Relaxed structures: amorphous Sb26Ge15Se50Te9

A learned potential made each cell by melting and quenching, and DFT then relaxed it at 0 K.

A cell of the glass, with its volume free (15 Ge, 26 Sb, 50 Se and 9 Te atoms), relaxed in r2SCAN+rVV10:
100
Lattice="14.5724 0 0 0 14.5724 0 0 0 14.5724" pbc="T T T"
Ge 12.391 9.528 0.021
Se 11.728 7.021 0.249
Se 1.782 14.452 0.159
Sb 9.172 12.613 0.523
Sb 12.449 3.7 0.681
Ge 5.255 12.262 0.693
Sb 1.469 11.962 1.042
Se 3.289 4.293 1.181
Se 6.044 6.878 1.185
Se 3.667 10.612 1.279
Sb 8.521 3.638 1.385
Se 7.204 11.096 1.382
Te 13.003 1.022 1.782
Se 10.693 10.257 1.759
Se 14.178 9.308 1.905
Se 5.114 14.273 1.989
Sb 2.273 6.545 2.087
Ge 12.981 7.271 2.207
Se 8.746 1.254 2.415
Se 14.503 5.437 2.547
Se 11.247 4.258 2.9
Sb 9.283 7.532 3.096
Sb 12.35 11.594 3.259
Se 1.443 13.125 3.373
Sb 10.925 1.751 3.788
Ge 3.704 13.722 3.848
Se 6.255 4.335 3.985
Se 11.658 7.431 4.19
Se 10.478 13.304 4.178
Se 8.112 9.417 4.375
Se 4.861 7.986 4.625
Se 2.701 4.777 4.717
Ge 8.232 5.511 4.7
Se 3.559 1.315 4.787
Se 4.89 12.075 5.12
Ge 7.008 2.672 5.596
Se 9.315 3.579 5.684
Ge 3.064 6.873 5.744
Te 0.87 8.25 5.793
Te 12.076 10.296 5.768
Sb 7.294 14.436 5.782
Te 14.175 0.72 5.937
Sb 0.378 4.204 5.852
Te 0.996 12.092 6.53
Sb 11.245 12.883 6.681
Ge 2.327 0.603 6.836
Ge 5.879 7.742 6.769
Sb 3.373 10.6 6.785
Se 7.843 6.45 6.894
Sb 9.065 9.415 6.892
Se 11.874 6.69 7.246
Se 9.111 0.853 7.431
Se 8.94 11.974 7.486
Se 6.141 3.404 7.74
Sb 14.425 6.438 7.738
Se 5.74 14.205 7.838
Se 4.083 6.632 7.888
Se 6.547 9.663 7.95
Te 1.921 3.24 8.006
Se 12.084 3.008 8.141
Ge 7.082 1.434 8.636
Sb 14.157 1.544 8.623
Ge 0.719 11.565 9.062
Se 13.943 9.56 9.29
Se 9.283 4.84 9.403
Ge 10.988 6.532 9.446
Sb 3.317 11.896 9.459
Se 13.785 13.237 9.864
Te 9.883 8.757 10.167
Sb 11.205 3.454 10.558
Se 2.138 7.61 10.623
Sb 7.529 7.224 10.745
Se 2.336 0.797 10.823
Se 7.435 1.647 10.928
Se 12.527 5.679 11.029
Se 10.632 14.246 11.04
Sb 8.047 13.653 11.424
Sb 11.687 11.903 11.633
Sb 0 8.694 11.679
Sb 3.604 10.228 11.888
Ge 0.596 13.914 12.014
Se 0.983 4.503 12.068
Se 4.768 5.345 12.248
Te 13.612 1.682 12.344
Se 6.57 9.122 12.29
Ge 2.554 6.19 12.502
Se 1.123 10.942 12.479
Te 4.837 12.699 12.701
Se 8.551 6.021 12.801
Se 9.415 11.184 12.935
Sb 3.404 1.179 13.106
Se 12.942 12.677 13.797
Se 7.794 14.514 13.836
Sb 11.518 0.372 13.891
Se 10.209 3.125 13.941
Sb 1.177 2.914 14.115
Se 2.046 7.665 14.259
Sb 7.899 8.082 14.253
Se 6.448 2.95 14.484
Ge 5.284 5 14.541

A cell of the glass, with its volume free (15 Ge, 26 Sb, 50 Se and 9 Te atoms), relaxed in r2SCAN+rVV10:
100
Lattice="14.7273 0 0 0 14.7273 0 0 0 14.7273" pbc="T T T"
Te 4.038 1.318 0.005
Se 2.86 12.503 0.002
Se 8.884 6.652 0.091
Se 3.44 8.558 0.08
Ge 1.856 10.339 0.117
Sb 6.845 3.124 0.174
Se 11.497 4.019 0.322
Ge 9.204 4.394 0.912
Te 14.209 0.128 1
Se 9.164 10.222 1.145
Se 12.423 7.838 1.243
Sb 11.487 11.333 1.523
Se 10.31 13.643 1.826
Sb 2.969 3.872 1.935
Se 5.193 5.248 2.032
Sb 9.968 7.904 2.118
Se 0.523 10.592 2.059
Ge 4.912 0.715 2.345
Sb 1.885 12.776 2.429
Se 7.136 1.854 2.528
Sb 5.818 12.874 2.539
Ge 12.299 14.536 2.768
Se 6.739 8.129 3.157
Te 9.154 4.666 3.532
Se 12.15 2.025 3.637
Se 3.017 8.269 3.649
Se 3.944 11.547 3.644
Se 3.542 2.1 3.757
Sb 6.419 3.999 4.016
Se 1.404 4.644 4.039
Se 13.297 12.766 4.09
Sb 13.9 7.207 4.354
Te 7.496 13.376 4.7
Ge 5.056 8.111 4.825
Sb 8.163 9.367 4.966
Ge 2.445 6.459 5.078
Sb 12.403 4.89 5.215
Se 11.994 8.701 5.308
Sb 10.644 1.192 5.637
Se 0.143 0.808 5.705
Se 1.812 10.624 6.048
Te 3.346 14.274 6.004
Se 4.576 6.107 6.089
Se 5.918 9.821 6.252
Te 8.584 6.916 6.446
Se 0.711 7.218 6.543
Sb 12.771 12.606 6.625
Se 10.252 11.751 6.723
Ge 11.345 6.913 6.912
Se 9.979 3.372 7.026
Te 5.908 2.124 7.071
Sb 6.073 14.022 7.111
Sb 1.984 1.884 7.186
Se 13.799 3.929 7.201
Sb 12.903 0.708 7.405
Ge 2.587 12.255 7.571
Sb 14.661 10.205 7.829
Se 8.895 14.593 7.921
Ge 8.287 2.143 8.153
Se 0.611 12.594 8.831
Sb 13.706 5.81 9.004
Sb 8.026 8.266 9.002
Ge 10.447 11.141 9.029
Se 4.327 11.541 8.957
Se 5.319 7.863 9.299
Te 11.129 8.724 9.43
Se 2.141 0.801 9.541
Se 1.47 8.862 9.517
Se 8.136 11.781 9.595
Se 4.852 4.117 9.979
Se 1.24 5.077 10.108
Se 8.387 5.966 10.144
Se 12.088 12.401 10.172
Sb 11.138 0.109 10.337
Se 8.537 2.583 10.482
Ge 8.465 14.264 10.532
Ge 6.044 6.101 10.593
Sb 14.6 1.162 10.866
Se 12.497 4.385 10.948
Sb 2.536 10.732 10.939
Te 5.184 0.004 11.13
Sb 6.132 2.604 11.63
Ge 7.853 11.049 11.891
Ge 14.637 4.503 11.994
Se 0.232 13.612 12.087
Se 8.68 8.884 12.213
Sb 2.553 8.118 12.329
Se 5.575 10.758 12.46
Se 11.699 0.787 12.83
Se 0.809 2.512 12.872
Se 5.515 6.395 12.923
Se 0.514 9.709 12.987
Se 8.762 12.826 13.108
Ge 13.14 13.812 13.603
Se 12.224 11.629 13.739
Sb 6.368 14.024 13.69
Sb 11.975 6.298 13.84
Sb 6.544 8.668 13.826
Se 8.22 1.144 13.908
Se 14.577 5.923 13.889

A cell of the glass, with its volume free (15 Ge, 26 Sb, 50 Se and 9 Te atoms), relaxed in r2SCAN+rVV10:
100
Lattice="14.6294 0 0 0 14.6294 0 0 0 14.6294" pbc="T T T"
Sb 2.736 5.69 0.116
Te 1.701 9.398 0.225
Se 2.317 0.991 0.347
Sb 3.037 11.898 0.371
Sb 0.347 2.662 0.673
Se 12.997 5.925 0.946
Se 8.974 7.172 1.213
Se 4.782 6.885 1.314
Te 8.698 10.92 1.252
Sb 13.649 11.981 1.328
Se 5.751 14.577 1.273
Se 9.959 3.631 1.467
Ge 12.644 14.525 1.524
Sb 7.633 4.811 1.62
Ge 10.794 5.807 1.822
Se 4.675 10.552 1.826
Se 1.359 12.512 2.327
Ge 3.763 0.844 2.397
Ge 6.874 1.905 2.437
Se 1.602 4.299 2.371
Se 4.663 3.103 2.634
Se 10.491 14.454 2.567
Se 13.812 1.611 2.74
Sb 6.661 11.758 2.973
Sb 13.923 5.39 3.352
Se 14.365 7.94 3.698
Se 12.767 11.426 3.802
Te 6.976 9.078 4.111
Se 11.036 6.193 4.183
Se 3.188 8.777 4.209
Ge 11.38 13.236 4.385
Se 7.081 0.721 4.616
Sb 10.309 3.759 4.892
Se 7.822 4.56 5.041
Sb 3.786 0.561 5.237
Sb 4.405 5.519 5.197
Ge 1.451 7.702 5.331
Se 9.354 12.322 5.341
Se 3.183 12.598 5.286
Sb 0.164 13.745 5.285
Sb 9.934 9.771 5.507
Se 1.361 1.455 5.661
Se 1.817 5.397 5.699
Se 12.407 0.083 5.921
Sb 4.939 9.357 6.086
Sb 7.061 2.534 6.511
Se 13.3 3.882 6.632
Se 4.527 3.41 6.667
Sb 12.91 7.937 6.946
Se 12.007 10.306 7.08
Se 6.621 12.67 7.138
Se 5.034 7.034 7.231
Se 0.739 8.73 7.365
Se 10.014 1.926 7.62
Sb 10.936 4.33 7.611
Ge 2.596 12.77 7.6
Sb 8.038 9.604 7.744
Se 0.27 12.819 7.726
Se 9.415 7.416 8.115
Sb 8.957 13.343 8.069
Sb 14.281 2.243 8.399
Te 3.726 0.257 8.635
Se 1.508 4.064 8.87
Se 3.544 11.065 8.938
Se 9.208 11.209 9.493
Sb 5.44 12.752 9.475
Se 7.443 4.382 9.606
Te 12.713 6.958 9.681
Se 7.449 0.709 9.772
Sb 0.892 6.79 9.991
Ge 8.33 6.561 10.1
Se 12.922 11.013 10.085
Sb 9.242 2.539 10.343
Te 11.992 14.56 10.258
Se 6.481 8.061 10.367
Sb 12.801 2.585 10.918
Ge 11.411 9.174 11.029
Se 1.372 9.437 10.965
Ge 1.693 3.551 11.2
Se 3.981 3.296 11.481
Se 0.502 1.575 11.657
Ge 14.06 10.522 12.039
Se 0.495 5.351 12.239
Se 3.825 6.764 12.305
Sb 6.502 0.461 12.351
Te 9.521 6.796 12.368
Se 4.834 10.488 12.449
Ge 3.043 9.014 12.685
Sb 7.307 8.973 12.682
Ge 12.372 13.64 12.666
Se 7.203 12.715 12.865
Se 14.626 12.677 12.993
Se 12.796 8.894 13.131
Te 8.823 1.721 13.216
Te 6.87 4.608 13.421
Se 10.89 12.051 13.506
Ge 5.786 7.003 13.774
Se 12.363 0.971 14.048
Sb 4.345 3.196 14.154
Ge 8.956 13.315 14.561

A cell of the glass, with its volume free (15 Ge, 26 Sb, 50 Se and 9 Te atoms), relaxed in r2SCAN+rVV10:
100
Lattice="14.5916 0 0 0 14.5916 0 0 0 14.5916" pbc="T T T"
Te 10.819 11.972 0.016
Sb 3.619 13.342 0.489
Se 9.507 3.636 0.915
Sb 7.529 1.817 1.069
Se 1.832 3.752 1.104
Sb 9.218 9.27 1.215
Se 7.582 7.078 1.441
Se 2.887 10.979 1.393
Ge 1.836 6.093 1.522
Se 6.091 13.165 1.495
Sb 14.51 9.044 2.099
Se 14.212 12.744 2.191
Ge 5.972 10.691 2.313
Ge 12.034 11.74 2.274
Se 2.63 0.031 2.526
Se 14.39 6.485 2.746
Se 3.767 6.616 2.809
Se 8.358 10.835 3.076
Ge 9.306 4.224 3.178
Sb 5.231 0.428 3.345
Se 12.074 9.586 3.253
Se 13.837 1.678 3.522
Se 10.005 6.441 3.75
Se 11.032 13.354 3.745
Se 6.983 3.655 3.789
Sb 2.438 11.84 3.8
Ge 13.346 14.024 4.024
Se 1.374 9.401 4.455
Se 4.995 11.632 4.53
Se 7.677 14.421 4.503
Se 10.571 2.808 4.649
Te 2.617 3.611 4.672
Sb 2.26 6.779 4.943
Sb 7.124 6.846 5.136
Ge 8.275 2.128 5.264
Sb 0.665 1.86 5.703
Se 4.245 0.537 6.012
Se 8.239 9.066 6.031
Sb 13.236 10.865 6.033
Sb 10.967 5.604 6.105
Se 14.274 13.381 6.09
Sb 10.378 11.597 6.375
Se 11.854 8.099 6.486
Te 4.589 7.255 6.641
Ge 6.486 14.565 6.644
Ge 4.434 3.019 6.688
Se 13.658 3.636 6.731
Sb 5.45 10.34 6.935
Te 8.289 5.346 7.22
Se 10.596 13.987 7.391
Se 7.46 1.937 7.571
Sb 2.637 10.176 7.77
Se 6.632 12.647 7.946
Se 0.839 6.756 8.079
Se 2.572 12.741 8.251
Ge 11.631 2.261 8.392
Sb 8.758 8.423 8.491
Te 2.392 2.319 8.562
Se 13.843 10.52 8.552
Sb 13.208 7.98 8.78
Se 10.232 10.609 8.879
Sb 0.151 4.337 9.112
Te 11.453 4.917 9.402
Se 4.667 4.866 9.458
Sb 9.567 13.339 9.677
Se 13.586 1.518 9.825
Te 6.471 9.757 9.827
Sb 3.755 8.712 10.062
Sb 0.854 13.035 10.184
Se 6.104 0.76 10.35
Se 9.947 1.449 10.385
Sb 6.676 6.095 10.572
Sb 4.742 12.962 10.599
Sb 3.849 2.889 10.966
Se 11.817 12.984 11.039
Se 7.688 3.804 11.104
Se 0.319 8.636 11.285
Ge 11.982 0.76 11.436
Ge 1.242 10.823 11.706
Se 2.66 14.197 11.667
Te 1.917 4.853 11.847
Sb 10.042 4.465 11.889
Se 3.588 10.409 12.092
Te 9.51 7.233 12.213
Ge 6.537 0.52 12.683
Se 5.415 6.63 12.805
Sb 12.503 10.316 12.949
Se 6.072 12.802 12.876
Ge 14.478 7.052 13.194
Se 8.732 0.849 13.53
Se 0.442 1.097 13.603
Ge 0.631 3.48 13.652
Se 12.901 4.032 13.709
Se 0.069 11.605 13.656
Ge 7.355 7.561 13.755
Se 7.612 9.923 13.805
Sb 12.49 1.455 14.047
Se 5.326 2.021 14.076
Se 1.918 7.757 14.453
Se 12.668 8.247 14.529

A cell of the glass, with its volume free (15 Ge, 26 Sb, 50 Se and 9 Te atoms), relaxed in r2SCAN+rVV10:
100
Lattice="14.5601 0 0 0 14.5601 0 0 0 14.5601" pbc="T T T"
Se 11.599 4.557 0.102
Se 8.31 6.472 0.116
Ge 4.511 5.658 0.538
Te 10.496 10.717 0.475
Sb 9.678 2.869 0.619
Se 13.923 0.963 0.697
Se 5.685 3.523 0.66
Se 2.216 5.206 0.752
Ge 1.67 0.529 0.942
Sb 12.175 13.033 0.909
Sb 1.18 11.028 1.088
Se 6.907 11.633 1.103
Se 2.712 13.053 1.668
Se 12.705 7.865 1.887
Te 5.51 6.819 2.632
Se 13.797 11.788 2.628
Se 6.493 0.585 2.693
Se 2.357 1.926 2.777
Ge 6.531 4.354 2.774
Se 8.831 3.962 2.941
Se 14.229 4.487 2.909
Se 1.926 8.183 2.939
Sb 11.922 5.681 2.98
Se 8.886 8.388 3.035
Sb 11.176 9.673 3.001
Sb 12.844 1.661 3.115
Ge 6.483 12.809 3.061
Sb 2.032 5.585 3.318
Te 11.003 14.069 3.305
Ge 0.662 1.103 4.384
Sb 4.783 0.966 4.618
Se 8.157 12.113 4.621
Se 4.63 12.373 4.563
Se 5.372 3.572 4.68
Ge 1.395 8.567 5.186
Ge 8.34 8.334 5.339
Se 13.865 9.767 5.408
Se 11.409 2.7 5.503
Se 11.427 6.524 5.548
Sb 1.165 13.262 5.546
Sb 8.959 1.376 5.683
Se 6.102 9.045 5.672
Se 8.013 6.049 5.965
Se 0.773 2.736 6.147
Se 0.694 6.514 6.184
Ge 6.422 12.647 6.208
Sb 5.481 6.615 6.355
Ge 13.194 7.704 6.443
Se 3.091 9.455 6.507
Se 6.409 0.429 6.731
Se 9.684 9.616 6.848
Se 13.611 13.891 6.948
Se 9.82 13.873 7.039
Se 2.994 14.168 7.146
Ge 2.197 1.74 7.794
Ge 11.281 2.689 7.866
Se 4.198 3.022 8.016
Sb 13.111 11.545 8.035
Te 8.659 3.047 8.051
Se 6.217 11.502 8.214
Sb 10.18 7.622 8.452
Se 12.749 8.157 8.739
Sb 1.633 9.015 8.701
Se 12.472 4.464 8.835
Se 1.012 11.553 8.785
Sb 11.292 0.241 8.99
Te 5.743 6.262 9.254
Se 1.433 5.47 9.469
Ge 3.668 4.718 9.594
Ge 7.24 13.401 9.556
Se 0.921 1.445 9.808
Se 3.843 9.374 9.99
Se 5.105 14.258 10.61
Sb 9.429 1.618 10.71
Te 9.9 9.114 10.883
Te 12.088 12.101 10.855
Sb 7.095 9.314 11.085
Sb 11.958 4.002 11.373
Sb 6.569 1.59 11.599
Se 9.717 5.41 11.572
Sb 2.666 10.993 11.652
Sb 13.124 0.008 11.787
Ge 1.982 2.214 11.823
Se 3.83 3.759 11.801
Se 13.149 6.397 11.808
Se 0.898 9.065 11.881
Te 7.8 11.908 12.016
Sb 1.076 5.728 12.08
Sb 13.228 10.168 12.771
Se 0.219 3.358 12.89
Se 4.895 6.682 12.987
Te 10.632 0.302 13.081
Se 2.768 0.518 13.344
Sb 7.864 4.295 13.323
Ge 10.663 6.728 13.59
Se 4.258 10.374 13.63
Se 0.033 12.257 13.573
Sb 5.617 12.873 13.67
Se 7.314 0.559 13.817
Sb 6.504 8.514 13.863

A cell of the glass, with its volume free (15 Ge, 26 Sb, 50 Se and 9 Te atoms), relaxed in r2SCAN+rVV10:
100
Lattice="14.4925 0 0 0 14.4925 0 0 0 14.4925" pbc="T T T"
Sb 6.332 2.152 0.034
Sb 11.181 11.849 0.283
Sb 11.619 7.31 0.533
Sb 4.374 12.771 0.709
Sb 2.82 8.117 0.96
Se 0.204 8.231 1.142
Se 2.07 13.934 1.303
Ge 7.803 13.751 1.615
Se 2.841 5.569 1.662
Ge 8.46 5.75 1.732
Se 6.119 6.135 1.709
Se 7.928 11.354 1.795
Se 8.912 3.454 2.053
Se 12.544 4.909 2.417
Se 5.676 14.367 2.442
Se 0.9 2.797 2.576
Se 4.179 10.905 2.559
Sb 12.839 2.308 2.806
Se 11.769 10.981 2.765
Se 9.748 7.445 2.907
Se 9.623 14.289 3.044
Sb 0.663 6.433 3.114
Ge 9.705 11.898 3.356
Se 4.738 2.989 3.554
Sb 2.08 0.764 3.711
Sb 1.874 11.446 3.684
Ge 5.435 5.243 3.859
Se 14.265 13.998 4.01
Se 2.315 8.4 4.128
Ge 6.411 1.622 4.742
Se 13.155 7.868 4.705
Se 6.43 8.648 4.696
Sb 8.663 3.214 4.755
Sb 11.231 6.039 4.78
Ge 3.54 6.493 4.984
Se 7.339 5.4 5.284
Sb 6.521 11.141 5.283
Se 12.598 2.67 5.418
Se 9.165 11.291 5.534
Se 3.306 12.593 5.625
Te 1.63 4.764 5.761
Ge 13.84 0.762 5.989
Se 0.058 10.681 6.294
Sb 11.891 9.777 6.639
Se 9.897 7.74 6.754
Se 1.479 1.377 6.873
Sb 0.229 7.07 6.963
Te 9.095 0.77 7.094
Ge 6.762 7.927 7.068
Te 5.357 2.208 7.215
Se 4.13 7.405 7.179
Se 12.859 5.295 7.374
Ge 2.033 13.548 7.404
Se 12.6 13.905 7.467
Se 6.286 10.426 7.84
Se 9.562 4.391 7.883
Ge 14.406 12.368 7.89
Sb 5.871 14.011 8.027
Sb 11.102 2.357 8.295
Se 10.537 11.472 8.355
Sb 3.634 5.162 8.552
Sb 11.066 6.576 8.78
Se 12.972 8.645 8.757
Ge 7.696 2.387 8.954
Ge 8.089 11.223 9.516
Te 3.529 13.658 9.496
Se 1.416 6.308 9.623
Ge 9.365 13.908 9.857
Se 5.59 6.018 10.067
Se 3.334 9.45 10.091
Se 6.935 0.215 10.312
Se 13.772 3.115 10.266
Se 8.709 8.988 10.477
Te 14.156 11.915 10.461
Sb 11.435 10.559 10.636
Se 10.197 1.736 10.713
Se 3.105 3.158 10.908
Ge 1.073 4.429 11.159
Sb 1.226 9.144 11.563
Sb 11.824 3.985 11.829
Te 6.267 11.808 12.046
Se 10.03 12.436 11.952
Se 1.276 0.066 12.105
Ge 4.392 10.035 12.14
Sb 4.867 4.815 12.225
Se 7.058 3.419 12.307
Sb 13.18 0.048 12.37
Se 12.967 6.452 12.556
Se 2.435 7.06 12.914
Sb 8.093 9.753 12.913
Se 4.579 0.678 13.157
Te 5.755 8.15 13.306
Se 2.419 10.726 13.338
Se 11.82 9.596 13.626
Sb 0.575 5.334 13.698
Te 9.27 6.279 13.781
Se 8.14 0.318 14.011
Sb 2.267 1.555 13.951
Te 12.888 2.491 13.972
Se 13.497 12.938 14.412
